Relaxed structures from a DFT study of the hcp Ru(0001) / MnP-type PdSi(010) junction

They can include metastable forms and reference structures, such as a clean host or a free molecule. Learned potentials proposed many of the starting structures, and made any amorphous part.

The stack (Pd45Ru80Si45), relaxed in r2SCAN under constraints:
170
Lattice="5.4958 0 0 0 18.5635 0 0 0 35" pbc="T T F"
Ru 0 1.551 6.5
Ru 2.748 1.551 6.5
Ru 1.374 3.872 6.5
Ru 4.122 3.872 6.5
Ru 0 6.192 6.5
Ru 2.748 6.192 6.5
Ru 1.374 8.513 6.5
Ru 4.122 8.513 6.5
Ru 0 10.833 6.5
Ru 2.748 10.833 6.5
Ru 1.374 13.154 6.5
Ru 4.122 13.154 6.5
Ru 0 15.474 6.5
Ru 2.748 15.474 6.5
Ru 1.374 17.795 6.5
Ru 4.122 17.795 6.5
Ru 1.374 2.316 8.627
Ru 4.122 2.316 8.627
Ru 0 4.636 8.627
Ru 2.748 4.636 8.627
Ru 1.374 6.957 8.627
Ru 4.122 6.957 8.627
Ru 0 9.277 8.627
Ru 2.748 9.277 8.627
Ru 1.374 11.598 8.627
Ru 4.122 11.598 8.627
Ru 0 13.918 8.627
Ru 2.748 13.918 8.627
Ru 1.374 16.239 8.627
Ru 4.122 16.239 8.627
Ru 0 18.559 8.627
Ru 2.748 18.559 8.627
Ru 2.738 1.548 10.742
Ru 4.114 3.871 10.737
Ru 5.491 6.193 10.749
Ru 1.381 8.51 10.737
Ru 4.115 8.511 10.749
Ru 0 10.831 10.729
Ru 4.119 13.161 10.737
Ru 2.751 15.48 10.748
Ru 5.495 15.478 10.738
Ru 0.003 1.549 10.759
Ru 1.378 3.873 10.753
Ru 2.748 6.187 10.762
Ru 2.738 10.837 10.751
Ru 1.381 13.162 10.752
Ru 1.372 17.796 10.765
Ru 4.125 17.801 10.763
Ru 5.477 4.636 12.845
Ru 0.007 9.277 12.839
Ru 4.126 11.614 12.844
Ru 0.015 0.005 12.897
Ru 2.732 0 12.901
Ru 1.362 2.316 12.897
Ru 4.11 2.309 12.859
Ru 2.755 4.633 12.903
Ru 1.385 6.941 12.879
Ru 4.099 6.963 12.881
Ru 2.747 9.279 12.881
Ru 1.344 11.619 12.876
Ru 2.774 13.936 12.887
Ru 5.495 13.943 12.868
Ru 1.374 16.235 12.875
Ru 4.133 16.249 12.877
Ru 1.356 8.508 14.939
Ru 5.436 10.814 14.944
Ru 2.729 10.908 14.936
Ru 5.49 15.503 14.949
Ru 2.749 1.554 14.961
Ru 5.473 1.574 15.044
Ru 4.159 3.827 14.955
Ru 1.337 3.88 15.015
Ru 5.493 6.16 14.968
Ru 4.153 8.539 15.004
Ru 1.377 13.237 14.969
Ru 4.161 13.164 14.966
Ru 2.773 15.525 14.965
Ru 4.136 17.784 14.995
Ru 1.395 17.748 15.091
Ru 2.749 6.166 15.191
Si 2.732 9.431 16.718
Si 1.086 11.779 16.765
Si 0.068 0.038 16.916
Si 1.245 2.414 16.92
Si 2.807 4.463 16.919
Si 1.28 6.799 16.93
Si 4.218 6.965 16.881
Si 2.947 14.069 16.909
Si 2.786 18.497 16.92
Pd 5.466 14.004 17.276
Pd 3.854 2.241 17.354
Pd 5.39 4.662 17.417
Pd 0.264 8.991 17.378
Pd 3.901 11.651 17.358
Pd 1.716 16.124 17.57
Pd 4.415 16.67 17.624
Pd 3.413 9.443 18.945
Pd 0.834 11.131 18.988
Pd 1.862 1.248 19.077
Si 0.009 2.912 19.212
Si 2.789 5.053 19.242
Pd 4.558 6.709 19.33
Si 0.11 15.454 19.331
Pd 4.662 0.498 19.366
Pd 1.797 7.312 19.36
Pd 2.01 13.844 19.4
Si 2.768 17.466 19.353
Si 3.05 11.649 19.653
Si 0.122 8.948 19.803
Pd 4.761 13.192 19.84
Si 3.569 1.965 20.954
Pd 1.793 3.596 20.97
Si 0.918 18.513 21.004
Pd 4.534 4.336 21.059
Si 0.844 5.94 21.091
Si 3.569 8.121 21.132
Pd 4.558 16.873 21.128
Si 0.997 12.29 21.227
Si 3.583 14.605 21.233
Pd 1.781 16.15 21.197
Pd 1.823 9.814 21.342
Pd 4.582 10.641 21.359
Pd 4.625 0.654 22.832
Pd 1.873 1.343 22.84
Si 0.063 2.976 22.827
Si 2.781 5.058 22.785
Pd 4.606 6.707 22.853
Pd 1.875 7.424 22.881
Si 0.044 9.039 22.943
Si 2.796 11.442 22.927
Pd 4.645 13.052 22.896
Pd 1.886 13.791 22.937
Si 0.041 15.409 22.87
Si 2.811 17.595 22.893
Si 3.63 2.076 24.602
Pd 1.824 3.701 24.602
Pd 4.572 4.436 24.602
Si 0.882 6.061 24.602
Si 3.63 8.264 24.602
Pd 1.824 9.889 24.602
Pd 4.572 10.624 24.602
Si 0.882 12.249 24.602
Si 3.63 14.451 24.602
Pd 1.824 16.077 24.602
Pd 4.572 16.812 24.602
Si 0.882 18.437 24.602
Pd 4.612 0.607 26.333
Pd 1.864 1.342 26.333
Si 0.058 2.967 26.333
Si 2.806 5.17 26.333
Pd 4.612 6.795 26.333
Pd 1.864 7.53 26.333
Si 0.058 9.155 26.333
Si 2.806 11.357 26.333
Pd 4.612 12.983 26.333
Pd 1.864 13.718 26.333
Si 0.058 15.343 26.333
Si 2.806 17.545 26.333
Si 3.63 2.076 28.064
Pd 1.824 3.701 28.064
Pd 4.572 4.436 28.064
Si 0.882 6.061 28.064
Si 3.63 8.264 28.064
Pd 1.824 9.889 28.064
Pd 4.572 10.624 28.064
Si 0.882 12.249 28.064
Si 3.63 14.451 28.064
Pd 1.824 16.077 28.064
Pd 4.572 16.812 28.064
Si 0.882 18.437 28.064

The stack (Pd45Ru80Si45), relaxed in r2SCAN under constraints:
170
Lattice="5.4958 0 0 0 18.5635 0 0 0 35" pbc="T T F"
Ru 0 1.551 6.5
Ru 2.748 1.551 6.5
Ru 1.374 3.872 6.5
Ru 4.122 3.872 6.5
Ru 0 6.192 6.5
Ru 2.748 6.192 6.5
Ru 1.374 8.513 6.5
Ru 4.122 8.513 6.5
Ru 0 10.833 6.5
Ru 2.748 10.833 6.5
Ru 1.374 13.154 6.5
Ru 4.122 13.154 6.5
Ru 0 15.474 6.5
Ru 2.748 15.474 6.5
Ru 1.374 17.795 6.5
Ru 4.122 17.795 6.5
Ru 1.374 2.316 8.627
Ru 4.122 2.316 8.627
Ru 0 4.636 8.627
Ru 2.748 4.636 8.627
Ru 1.374 6.957 8.627
Ru 4.122 6.957 8.627
Ru 0 9.277 8.627
Ru 2.748 9.277 8.627
Ru 1.374 11.598 8.627
Ru 4.122 11.598 8.627
Ru 0 13.918 8.627
Ru 2.748 13.918 8.627
Ru 1.374 16.239 8.627
Ru 4.122 16.239 8.627
Ru 0 18.559 8.627
Ru 2.748 18.559 8.627
Ru 5.483 1.547 10.749
Ru 1.373 3.87 10.741
Ru 4.127 3.863 10.74
Ru 2.75 6.196 10.728
Ru 5.488 6.192 10.743
Ru 1.37 8.523 10.739
Ru 5.491 10.838 10.747
Ru 1.371 13.155 10.74
Ru 1.368 17.79 10.746
Ru 2.755 1.543 10.757
Ru 4.122 8.519 10.755
Ru 2.749 10.841 10.753
Ru 4.129 13.158 10.761
Ru 0.003 15.474 10.769
Ru 2.747 15.478 10.752
Ru 4.124 17.794 10.75
Ru 1.362 2.301 12.844
Ru 2.769 4.648 12.837
Ru 1.368 6.97 12.818
Ru 4.121 2.312 12.905
Ru 5.494 4.622 12.873
Ru 4.109 6.962 12.876
Ru 2.754 9.292 12.871
Ru 5.476 9.308 12.89
Ru 1.362 11.609 12.888
Ru 4.13 11.598 12.897
Ru 0.028 13.926 12.894
Ru 2.739 13.935 12.856
Ru 4.135 16.25 12.897
Ru 1.363 16.254 12.89
Ru 2.736 18.537 12.887
Ru 5.483 18.554 12.897
Ru 1.45 3.835 14.903
Ru 2.674 6.167 14.918
Ru 1.352 8.507 14.941
Ru 0.008 1.528 14.977
Ru 2.694 1.508 14.965
Ru 4.111 3.862 15.015
Ru 0.049 6.169 14.95
Ru 2.725 10.869 15.005
Ru 1.433 13.159 14.989
Ru 4.114 13.194 14.972
Ru 2.774 15.484 14.967
Ru 1.352 17.843 14.984
Ru 4.111 17.846 14.992
Ru 4.092 8.513 15.094
Ru 0.012 10.881 15.068
Ru 0.016 15.482 15.151
Si 4.11 6.769 16.723
Si 0.196 4.489 16.752
Si 3.935 2.212 16.912
Si 2.618 9.284 16.857
Si 5.489 9.353 16.894
Si 3.975 11.769 16.907
Si 0.052 13.808 16.932
Si 1.454 16.202 16.888
Si 4.136 16.312 16.933
Pd 1.409 2.274 17.274
Pd 2.811 4.682 17.33
Pd 2.93 14.091 17.348
Pd 1.093 7.228 17.384
Pd 1.468 11.68 17.435
Pd 5.143 0.124 17.566
Pd 2.46 18.21 17.585
Pd 0.492 5.121 18.995
Pd 3.444 6.813 18.966
Si 4.032 11.21 19.232
Si 1.296 13.374 19.21
Pd 4.945 14.988 19.187
Si 1.238 0.805 19.313
Pd 2.273 9.541 19.312
Si 4.084 17.338 19.326
Pd 4.833 2.421 19.389
Pd 5.033 8.961 19.353
Pd 2.162 15.771 19.368
Si 3.755 4.596 19.587
Si 1.218 7.315 19.793
Pd 2.07 3.056 19.857
Pd 2.292 11.928 21.025
Pd 5.034 12.648 20.989
Si 3.252 14.288 20.967
Si 0.434 16.32 21.025
Si 3.272 8.14 21.126
Si 0.496 10.316 21.084
Pd 2.291 17.959 21.108
Pd 5.068 0.11 21.169
Si 3.271 1.657 21.237
Si 0.343 3.982 21.233
Pd 2.263 5.619 21.346
Pd 5.022 6.444 21.347
Pd 2.228 9.551 22.844
Si 4.044 11.2 22.783
Si 1.28 13.281 22.816
Pd 4.965 14.92 22.848
Pd 2.214 15.613 22.834
Si 1.307 0.848 22.859
Pd 4.957 2.466 22.931
Pd 2.196 3.211 22.889
Si 4.043 4.819 22.922
Si 1.299 7.22 22.935
Pd 4.96 8.838 22.877
Si 4.031 17.238 22.881
Pd 5.015 0.185 24.597
Si 3.209 1.81 24.597
Si 0.461 4.013 24.597
Pd 2.267 5.638 24.597
Pd 5.015 6.373 24.597
Si 3.209 7.998 24.597
Si 0.461 10.201 24.597
Pd 2.267 11.826 24.597
Pd 5.015 12.561 24.597
Si 3.209 14.186 24.597
Si 0.461 16.388 24.597
Pd 2.267 18.014 24.597
Si 1.286 0.919 26.328
Pd 4.976 2.544 26.328
Pd 2.228 3.279 26.328
Si 4.034 4.904 26.328
Si 1.286 7.107 26.328
Pd 4.976 8.732 26.328
Pd 2.228 9.467 26.328
Si 4.034 11.092 26.328
Si 1.286 13.294 26.328
Pd 4.976 14.92 26.328
Pd 2.228 15.655 26.328
Si 4.034 17.28 26.328
Pd 5.015 0.185 28.059
Si 3.209 1.81 28.059
Si 0.461 4.013 28.059
Pd 2.267 5.638 28.059
Pd 5.015 6.373 28.059
Si 3.209 7.998 28.059
Si 0.461 10.201 28.059
Pd 2.267 11.826 28.059
Pd 5.015 12.561 28.059
Si 3.209 14.186 28.059
Si 0.461 16.388 28.059
Pd 2.267 18.014 28.059

The stack (Pd44Ru80Si44), relaxed in r2SCAN under constraints:
168
Lattice="5.4958 0 0 0 18.5635 0 0 0 35" pbc="T T F"
Ru 0 1.551 6.5
Ru 2.748 1.551 6.5
Ru 1.374 3.872 6.5
Ru 4.122 3.872 6.5
Ru 0 6.192 6.5
Ru 2.748 6.192 6.5
Ru 1.374 8.513 6.5
Ru 4.122 8.513 6.5
Ru 0 10.833 6.5
Ru 2.748 10.833 6.5
Ru 1.374 13.154 6.5
Ru 4.122 13.154 6.5
Ru 0 15.474 6.5
Ru 2.748 15.474 6.5
Ru 1.374 17.795 6.5
Ru 4.122 17.795 6.5
Ru 1.374 2.316 8.627
Ru 4.122 2.316 8.627
Ru 0 4.636 8.627
Ru 2.748 4.636 8.627
Ru 1.374 6.957 8.627
Ru 4.122 6.957 8.627
Ru 0 9.277 8.627
Ru 2.748 9.277 8.627
Ru 1.374 11.598 8.627
Ru 4.122 11.598 8.627
Ru 0 13.918 8.627
Ru 2.748 13.918 8.627
Ru 1.374 16.239 8.627
Ru 4.122 16.239 8.627
Ru 0 18.559 8.627
Ru 2.748 18.559 8.627
Ru 0.001 1.556 10.732
Ru 2.739 1.551 10.742
Ru 1.366 3.884 10.747
Ru 4.119 3.89 10.746
Ru 1.373 13.147 10.74
Ru 4.131 13.145 10.742
Ru 0.006 15.475 10.742
Ru 2.743 15.475 10.734
Ru 1.385 17.796 10.744
Ru 4.121 17.795 10.747
Ru 2.746 6.2 10.766
Ru 5.492 6.202 10.793
Ru 1.371 8.509 10.767
Ru 4.113 8.511 10.755
Ru 2.75 10.825 10.77
Ru 5.488 10.824 10.758
Ru 4.107 2.325 12.83
Ru 2.77 13.928 12.845
Ru 4.124 16.232 12.843
Ru 0.022 0 12.855
Ru 1.36 2.325 12.865
Ru 2.723 4.649 12.879
Ru 5.476 4.639 12.907
Ru 1.378 6.946 12.937
Ru 4.108 6.961 12.942
Ru 2.73 9.277 12.914
Ru 5.474 9.259 12.897
Ru 1.364 11.598 12.877
Ru 4.12 11.597 12.893
Ru 0.023 13.932 12.867
Ru 1.391 16.245 12.874
Ru 2.756 18.547 12.881
Ru 2.744 1.541 14.926
Ru 5.459 1.541 14.907
Ru 4.061 3.838 14.947
Ru 1.426 13.212 14.911
Ru 4.157 13.21 14.92
Ru 0.015 15.511 14.941
Ru 2.769 15.491 14.945
Ru 1.354 3.851 14.991
Ru 4.115 8.567 15.015
Ru 5.478 10.823 14.957
Ru 4.231 17.748 14.957
Ru 1.385 17.769 14.966
Ru 2.776 6.147 15.091
Ru 1.348 8.543 15.068
Ru 2.677 10.867 15.06
Ru 5.474 6.159 15.223
Si 3.022 18.48 16.839
Si 1.356 2.159 16.857
Si 1.489 6.945 16.921
Si 4.194 7.149 16.943
Si 3.961 11.795 16.85
Si 5.27 4.409 16.957
Si 0.564 14.357 16.952
Si 2.062 9.67 17.073
Pd 0.085 0.099 17.22
Pd 3.939 2.293 17.234
Pd 2.926 13.925 17.229
Pd 0.944 11.892 17.258
Pd 2.227 4.389 17.622
Pd 4.878 9.675 17.621
Pd 4.595 16.095 17.635
Pd 1.861 16.542 17.661
Pd 2.189 0.567 19.139
Si 0.289 5.085 19.204
Si 3.007 9.043 19.2
Pd 4.949 13.584 19.208
Pd 2.133 6.692 19.253
Pd 4.868 7.415 19.279
Si 3.017 15.165 19.317
Si 0.257 17.483 19.312
Si 3.127 2.889 19.378
Si 0.342 11.224 19.419
Pd 4.924 1.262 19.642
Pd 2.174 12.822 19.644
Si 3.897 5.973 20.947
Si 1.15 8.12 20.944
Si 1.223 2 20.981
Pd 4.846 3.668 21.045
Pd 2.082 4.368 20.986
Pd 4.811 9.728 21.006
Si 3.956 12.1 20.99
Si 1.065 14.367 20.995
Pd 4.764 15.957 21.009
Pd 2.012 16.716 20.992
Si 3.797 18.303 20.989
Pd 2.077 10.429 21.059
Pd 4.874 1.212 22.699
Si 3.062 2.868 22.716
Pd 2.135 6.688 22.727
Pd 4.883 7.403 22.72
Si 0.308 11.232 22.729
Pd 2.121 12.888 22.711
Si 3.044 15.236 22.722
Si 0.299 17.431 22.725
Pd 2.124 0.503 22.767
Si 0.321 5.082 22.757
Si 3.062 9.01 22.76
Pd 4.87 13.596 22.765
Si 1.136 1.962 24.457
Pd 4.826 3.587 24.457
Pd 2.078 4.322 24.457
Si 3.884 5.947 24.457
Si 1.136 8.149 24.457
Pd 4.826 9.775 24.457
Pd 2.078 10.51 24.457
Si 3.884 12.135 24.457
Si 1.136 14.337 24.457
Pd 4.826 15.963 24.457
Pd 2.078 16.698 24.457
Si 3.884 18.323 24.457
Pd 2.118 0.493 26.188
Pd 4.866 1.228 26.188
Si 3.06 2.853 26.188
Si 0.312 5.056 26.188
Pd 2.118 6.681 26.188
Pd 4.866 7.416 26.188
Si 3.06 9.041 26.188
Si 0.312 11.243 26.188
Pd 2.118 12.869 26.188
Pd 4.866 13.604 26.188
Si 3.06 15.229 26.188
Si 0.312 17.431 26.188
Si 1.136 1.962 27.919
Pd 4.826 3.587 27.919
Pd 2.078 4.322 27.919
Si 3.884 5.947 27.919
Si 1.136 8.149 27.919
Pd 4.826 9.775 27.919
Pd 2.078 10.51 27.919
Si 3.884 12.135 27.919
Si 1.136 14.337 27.919
Pd 4.826 15.963 27.919
Pd 2.078 16.698 27.919
Si 3.884 18.323 27.919

The stack (Pd45Ru80Si45), relaxed in r2SCAN under constraints:
170
Lattice="5.4958 0 0 0 18.5635 0 0 0 35" pbc="T T F"
Ru 0 1.551 6.5
Ru 2.748 1.551 6.5
Ru 1.374 3.872 6.5
Ru 4.122 3.872 6.5
Ru 0 6.192 6.5
Ru 2.748 6.192 6.5
Ru 1.374 8.513 6.5
Ru 4.122 8.513 6.5
Ru 0 10.833 6.5
Ru 2.748 10.833 6.5
Ru 1.374 13.154 6.5
Ru 4.122 13.154 6.5
Ru 0 15.474 6.5
Ru 2.748 15.474 6.5
Ru 1.374 17.795 6.5
Ru 4.122 17.795 6.5
Ru 1.374 2.316 8.627
Ru 4.122 2.316 8.627
Ru 0 4.636 8.627
Ru 2.748 4.636 8.627
Ru 1.374 6.957 8.627
Ru 4.122 6.957 8.627
Ru 0 9.277 8.627
Ru 2.748 9.277 8.627
Ru 1.374 11.598 8.627
Ru 4.122 11.598 8.627
Ru 0 13.918 8.627
Ru 2.748 13.918 8.627
Ru 1.374 16.239 8.627
Ru 4.122 16.239 8.627
Ru 0 18.559 8.627
Ru 2.748 18.559 8.627
Ru 5.488 1.544 10.741
Ru 1.368 3.861 10.728
Ru 4.13 3.866 10.74
Ru 0.005 6.195 10.732
Ru 2.745 6.198 10.735
Ru 1.372 13.139 10.734
Ru 4.12 13.139 10.745
Ru 5.491 15.485 10.746
Ru 2.748 1.547 10.755
Ru 1.376 8.523 10.751
Ru 4.115 8.527 10.757
Ru 0 10.835 10.776
Ru 2.746 10.836 10.778
Ru 2.748 15.481 10.75
Ru 1.373 17.8 10.768
Ru 4.12 17.8 10.763
Ru 0.021 4.636 12.839
Ru 2.745 4.637 12.812
Ru 4.113 6.965 12.849
Ru 0.004 13.902 12.839
Ru 2.738 13.897 12.843
Ru 2.77 -0.001 12.906
Ru 1.356 2.311 12.865
Ru 4.121 2.319 12.876
Ru 1.389 6.965 12.855
Ru 0 9.278 12.885
Ru 2.733 9.283 12.914
Ru 1.369 16.256 12.869
Ru 4.113 16.283 12.867
Ru 5.472 18.549 12.936
Ru 1.369 11.581 12.951
Ru 4.122 11.573 12.95
Ru 1.413 3.903 14.933
Ru 4.122 3.976 14.941
Ru 0.016 6.235 14.86
Ru 2.758 6.223 14.916
Ru 1.358 13.199 14.939
Ru 4.136 13.209 14.911
Ru 2.772 15.442 14.942
Ru 5.453 15.448 14.926
Ru 2.728 1.642 15.006
Ru 5.492 1.594 14.988
Ru 1.375 8.476 14.974
Ru 4.137 8.479 14.988
Ru 0.014 10.776 15.127
Ru 1.39 17.806 15.116
Ru 2.748 10.797 15.154
Ru 4.122 17.799 15.349
Si 0.162 4.835 16.829
Si 1.379 15.96 16.772
Si 3.994 2.671 16.853
Si 4.179 11.846 16.859
Si 0.144 0.062 16.976
Si 2.719 0.306 16.953
Si 2.629 7.502 16.952
Si 1.347 11.751 16.958
Si 4.001 16.013 16.998
Pd 4.994 7.1 17.327
Pd 2.736 13.789 17.284
Pd 0.916 2.534 17.403
Pd 2.744 4.871 17.377
Pd 5.464 13.976 17.398
Pd 1.236 9.377 17.62
Pd 3.981 9.658 17.698
Pd 0.258 16.375 18.821
Pd 1.478 0.23 19.03
Pd 3.116 2.475 19.052
Si 2.778 16.633 19.173
Pd 1.609 6.885 19.283
Si 5.203 8.438 19.399
Si 2.358 10.491 19.409
Pd 4.21 12.08 19.382
Si 5.457 2.179 19.555
Pd 1.499 12.772 19.557
Si 2.467 4.645 19.723
Pd 4.259 18.537 19.743
Pd 4.346 6.082 19.761
Si 5.171 14.267 19.779
Si 3.207 13.577 21.136
Si 0.59 5.369 21.188
Si 3.204 7.529 21.198
Pd 1.422 9.106 21.239
Pd 4.172 9.837 21.194
Si 0.472 11.436 21.216
Pd 1.464 15.258 21.184
Pd 4.18 16.013 21.229
Si 0.556 17.69 21.169
Si 3.213 1.341 21.332
Pd 1.447 2.976 21.35
Pd 4.239 3.719 21.317
Si 5.176 8.422 22.949
Si 2.432 10.583 22.941
Si 2.425 16.769 22.894
Pd 4.266 18.384 22.947
Pd 1.516 0.566 22.992
Si 5.175 2.179 22.963
Si 2.452 4.474 23.02
Pd 4.262 6.091 22.955
Pd 1.509 6.794 22.988
Pd 4.241 12.22 22.954
Pd 1.495 12.934 22.97
Si 5.192 14.578 22.958
Si 3.263 1.318 24.687
Pd 1.457 2.944 24.687
Pd 4.205 3.679 24.687
Si 0.515 5.304 24.687
Si 3.263 7.506 24.687
Pd 1.457 9.131 24.687
Pd 4.205 9.866 24.687
Si 0.515 11.492 24.687
Si 3.263 13.694 24.687
Pd 1.457 15.319 24.687
Pd 4.205 16.054 24.687
Si 0.515 17.679 24.687
Pd 1.496 0.585 26.418
Si 5.186 2.21 26.418
Si 2.438 4.412 26.418
Pd 4.244 6.037 26.418
Pd 1.496 6.772 26.418
Si 5.186 8.398 26.418
Si 2.438 10.6 26.418
Pd 4.244 12.225 26.418
Pd 1.496 12.96 26.418
Si 5.186 14.586 26.418
Si 2.438 16.788 26.418
Pd 4.244 18.413 26.418
Si 3.263 1.318 28.149
Pd 1.457 2.944 28.149
Pd 4.205 3.679 28.149
Si 0.515 5.304 28.149
Si 3.263 7.506 28.149
Pd 1.457 9.131 28.149
Pd 4.205 9.866 28.149
Si 0.515 11.492 28.149
Si 3.263 13.694 28.149
Pd 1.457 15.319 28.149
Pd 4.205 16.054 28.149
Si 0.515 17.679 28.149

The stack (Pd44Ru80Si44), relaxed in r2SCAN under constraints:
168
Lattice="5.4958 0 0 0 18.5635 0 0 0 35" pbc="T T F"
Ru 0 1.551 6.5
Ru 2.748 1.551 6.5
Ru 1.374 3.872 6.5
Ru 4.122 3.872 6.5
Ru 0 6.192 6.5
Ru 2.748 6.192 6.5
Ru 1.374 8.513 6.5
Ru 4.122 8.513 6.5
Ru 0 10.833 6.5
Ru 2.748 10.833 6.5
Ru 1.374 13.154 6.5
Ru 4.122 13.154 6.5
Ru 0 15.474 6.5
Ru 2.748 15.474 6.5
Ru 1.374 17.795 6.5
Ru 4.122 17.795 6.5
Ru 1.374 2.316 8.627
Ru 4.122 2.316 8.627
Ru 0 4.636 8.627
Ru 2.748 4.636 8.627
Ru 1.374 6.957 8.627
Ru 4.122 6.957 8.627
Ru 0 9.277 8.627
Ru 2.748 9.277 8.627
Ru 1.374 11.598 8.627
Ru 4.122 11.598 8.627
Ru 0 13.918 8.627
Ru 2.748 13.918 8.627
Ru 1.374 16.239 8.627
Ru 4.122 16.239 8.627
Ru 0 18.559 8.627
Ru 2.748 18.559 8.627
Ru 2.743 1.554 10.747
Ru 1.371 3.875 10.742
Ru 4.12 3.874 10.736
Ru 1.381 8.512 10.74
Ru 0.003 10.836 10.741
Ru 2.735 15.467 10.742
Ru 5.493 15.472 10.74
Ru 1.366 17.799 10.746
Ru 4.116 17.796 10.749
Ru 0.005 1.551 10.752
Ru 2.752 6.191 10.762
Ru 5.492 6.197 10.76
Ru 4.119 8.511 10.758
Ru 2.745 10.838 10.755
Ru 1.371 13.152 10.773
Ru 4.119 13.157 10.75
Ru 2.728 0.014 12.866
Ru 1.381 2.333 12.893
Ru 4.128 2.33 12.864
Ru 2.744 4.628 12.876
Ru 5.486 4.633 12.868
Ru 1.395 6.955 12.891
Ru 4.109 6.964 12.893
Ru 0.01 9.275 12.855
Ru 2.765 9.28 12.89
Ru 1.364 11.596 12.899
Ru 4.135 11.613 12.857
Ru 2.742 13.916 12.905
Ru 5.489 13.931 12.908
Ru 1.357 16.246 12.865
Ru 4.101 16.234 12.854
Ru 5.489 18.551 12.882
Ru 0.011 1.544 14.931
Ru 4.137 3.873 14.939
Ru 1.383 8.514 14.941
Ru 2.704 15.529 14.931
Ru 5.483 15.547 14.948
Ru 2.792 1.571 14.954
Ru 1.361 3.901 14.975
Ru 5.494 6.168 14.974
Ru 4.153 8.526 15.044
Ru 5.455 10.798 14.954
Ru 2.789 10.856 15.006
Ru 4.118 13.151 15.029
Ru 1.389 17.811 14.98
Ru 4.041 17.785 14.956
Ru 2.741 6.135 15.086
Ru 1.35 13.154 15.141
Si 1.426 2.337 16.874
Si 1.348 6.895 16.885
Si 4.067 6.955 16.907
Si 2.888 9.395 16.892
Si 1.33 11.48 16.886
Si 2.75 14.006 16.856
Si 5.456 14.088 16.882
Si 5.274 18.461 16.925
Pd 4.448 2.365 17.197
Pd 2.767 0.145 17.316
Pd 0.332 9.199 17.329
Pd 3.97 16.144 17.268
Pd 4.263 11.59 17.405
Pd 1.187 16.419 17.43
Pd 2.553 4.42 17.52
Pd 5.316 5.022 17.568
Pd 2.345 8.136 19.006
Si 4.184 9.804 19.134
Si 1.45 12.099 19.175
Pd 2.352 14.433 19.234
Si 1.388 18.097 19.215
Pd 2.318 2.033 19.299
Si 4.205 3.58 19.258
Si 1.451 5.777 19.253
Pd 5.042 7.366 19.279
Pd 5.094 13.626 19.274
Pd 5.112 1.132 19.47
Si 4.234 15.959 19.531
Si 0.635 8.885 20.823
Si 3.308 0.486 20.909
Si 0.594 2.747 20.925
Si 3.299 6.732 20.868
Pd 2.414 10.51 20.853
Pd 5.169 11.234 20.925
Si 3.341 12.867 20.866
Si 0.62 15.084 20.948
Pd 2.434 4.354 20.989
Pd 5.169 5.092 20.973
Pd 2.412 16.713 21.048
Pd 5.176 17.461 21.142
Pd 5.098 7.475 22.626
Si 4.165 9.806 22.638
Si 1.431 11.959 22.633
Pd 5.096 1.295 22.697
Pd 2.351 1.994 22.664
Si 4.179 3.623 22.683
Si 1.422 5.843 22.681
Pd 2.35 8.177 22.666
Pd 5.106 13.604 22.671
Pd 2.349 14.312 22.665
Si 4.174 15.928 22.746
Si 1.448 18.239 22.723
Si 3.347 0.52 24.392
Si 0.599 2.722 24.392
Pd 2.405 4.348 24.392
Pd 5.153 5.083 24.392
Si 3.347 6.708 24.392
Si 0.599 8.91 24.392
Pd 2.405 10.535 24.392
Pd 5.153 11.27 24.392
Si 3.347 12.896 24.392
Si 0.599 15.098 24.392
Pd 2.405 16.723 24.392
Pd 5.153 17.458 24.392
Pd 5.113 1.254 26.123
Pd 2.365 1.989 26.123
Si 4.171 3.614 26.123
Si 1.423 5.816 26.123
Pd 5.113 7.442 26.123
Pd 2.365 8.177 26.123
Si 4.171 9.802 26.123
Si 1.423 12.004 26.123
Pd 5.113 13.629 26.123
Pd 2.365 14.364 26.123
Si 4.171 15.99 26.123
Si 1.423 18.192 26.123
Si 3.347 0.52 27.854
Si 0.599 2.722 27.854
Pd 2.405 4.348 27.854
Pd 5.153 5.083 27.854
Si 3.347 6.708 27.854
Si 0.599 8.91 27.854
Pd 2.405 10.535 27.854
Pd 5.153 11.27 27.854
Si 3.347 12.896 27.854
Si 0.599 15.098 27.854
Pd 2.405 16.723 27.854
Pd 5.153 17.458 27.854
